Relaxed structures: Immm LiC(011) on Fm-3m LiCl(100)

2 cells of LiC(011) on 2 of LiCl(100), with [100] along [011]; the film is strained by +0.3% and +0.1% in the plane and +0.6% along its normal. The learned potential PET-MAD placed the film on the substrate, for up to three pairs of terminations. DFT then relaxed up to 6 Å on each side of the interface, with the rest of the substrate held and the rest of the film rigid, and the same atoms of each slab alone.

The interface (24 C, 16 Cl and 40 Li atoms), relaxed in r2SCAN+rVV10:
80
Lattice="3.5939 0 0 0 7.1879 0 0 0 53.76" pbc="T T F"
Cl 0.003 3.591 7.019
Cl 0.003 7.185 7.019
Li 1.8 1.8 7.195
Li 1.8 5.394 7.195
Li 0.009 0.006 9.56
Cl 1.797 1.795 9.626
Li 0.009 3.6 9.56
Cl 1.797 5.388 9.626
Cl 0 0 12.144
Li 1.797 1.797 12.144
Cl 0 3.594 12.144
Li 1.797 5.391 12.144
Li 0 0 14.686
Cl 1.797 1.797 14.686
Li 0 3.594 14.686
Cl 1.797 5.391 14.686
Cl 0 0 17.227
Li 1.797 1.797 17.227
Cl 0 3.594 17.227
Li 1.797 5.391 17.227
Li 0 0 19.768
Cl 1.797 1.797 19.768
Li 0 3.594 19.768
Cl 1.797 5.391 19.768
Cl 3.588 0.002 22.298
Li 1.777 1.843 22.302
Cl 3.593 3.588 22.324
Li 1.806 5.341 22.275
Li 3.512 0.018 24.7
Cl 1.879 5.399 24.837
Cl 1.689 1.759 24.909
Li 0.148 3.656 25.187
Li 0.736 1.72 27.214
Li 2.327 5.375 27.177
C 0.458 3.88 27.48
C 2.54 0.19 27.755
C 2.47 1.157 28.542
C 0.593 4.62 28.481
Li 2.394 3.25 28.992
Li 0.689 6.792 29.006
Li 2.451 1.328 30.706
Li 0.632 4.892 30.679
C 2.43 3.467 31.166
C 0.654 7.042 31.181
C 0.643 0.669 32.129
C 2.44 4.263 32.129
Li 0.643 2.876 32.555
Li 2.44 6.47 32.555
Li 0.638 0.969 34.273
Li 2.435 4.563 34.273
C 0.64 3.176 34.702
C 2.437 6.77 34.702
C 2.44 0.303 35.722
C 0.643 3.897 35.722
Li 2.44 2.51 36.148
Li 0.643 6.104 36.148
Li 2.435 0.604 37.865
Li 0.638 4.198 37.865
C 2.437 2.811 38.294
C 0.64 6.405 38.294
C 2.44 3.532 39.314
C 0.643 7.126 39.314
Li 0.643 2.145 39.74
Li 2.44 5.739 39.74
Li 0.638 0.238 41.458
Li 2.435 3.832 41.458
C 0.64 2.445 41.887
C 2.437 6.039 41.887
C 0.642 3.259 42.833
C 2.439 6.853 42.833
Li 2.442 1.814 43.307
Li 0.645 5.408 43.307
Li 0.647 3.504 45.019
Li 2.445 7.098 45.019
C 2.445 2.044 45.501
C 0.648 5.638 45.501
C 2.447 2.935 46.376
C 0.65 6.529 46.376
Li 0.651 1.426 46.752
Li 2.448 5.019 46.752

The strained slab of Immm LiC(011) alone (24 C and 24 Li atoms), relaxed in r2SCAN+rVV10:
48
Lattice="3.5939 0 0 0 7.1879 0 0 0 33.6" pbc="T T F"
Li 0.64 1.706 7.049
Li 2.437 5.3 7.049
C 2.437 0.191 7.438
C 0.64 3.785 7.437
C 2.437 1.09 8.307
C 0.64 4.684 8.307
Li 2.437 3.208 8.797
Li 0.64 6.802 8.797
Li 2.436 1.317 10.497
Li 0.639 4.911 10.497
C 2.436 3.464 10.97
C 0.639 7.058 10.97
C 0.639 0.677 11.924
C 2.436 4.271 11.924
Li 0.638 2.884 12.35
Li 2.435 6.478 12.35
Li 0.634 0.978 14.067
Li 2.43 4.572 14.067
C 0.635 3.185 14.496
C 2.432 6.779 14.496
C 2.436 0.312 15.517
C 0.639 3.906 15.517
Li 2.435 2.519 15.943
Li 0.638 6.113 15.943
Li 2.43 0.612 17.66
Li 0.634 4.206 17.66
C 2.432 2.819 18.089
C 0.635 6.413 18.089
C 2.436 3.54 19.109
C 0.639 7.134 19.109
Li 0.638 2.153 19.535
Li 2.435 5.747 19.535
Li 0.634 0.247 21.252
Li 2.43 3.841 21.252
C 0.635 2.454 21.681
C 2.432 6.048 21.681
C 0.637 3.268 22.627
C 2.434 6.862 22.627
Li 2.437 1.822 23.102
Li 0.64 5.416 23.102
Li 0.643 3.512 24.814
Li 2.44 7.106 24.814
C 2.44 2.053 25.296
C 0.643 5.646 25.296
C 2.442 2.943 26.171
C 0.645 6.537 26.171
Li 0.646 1.434 26.547
Li 2.443 5.028 26.547
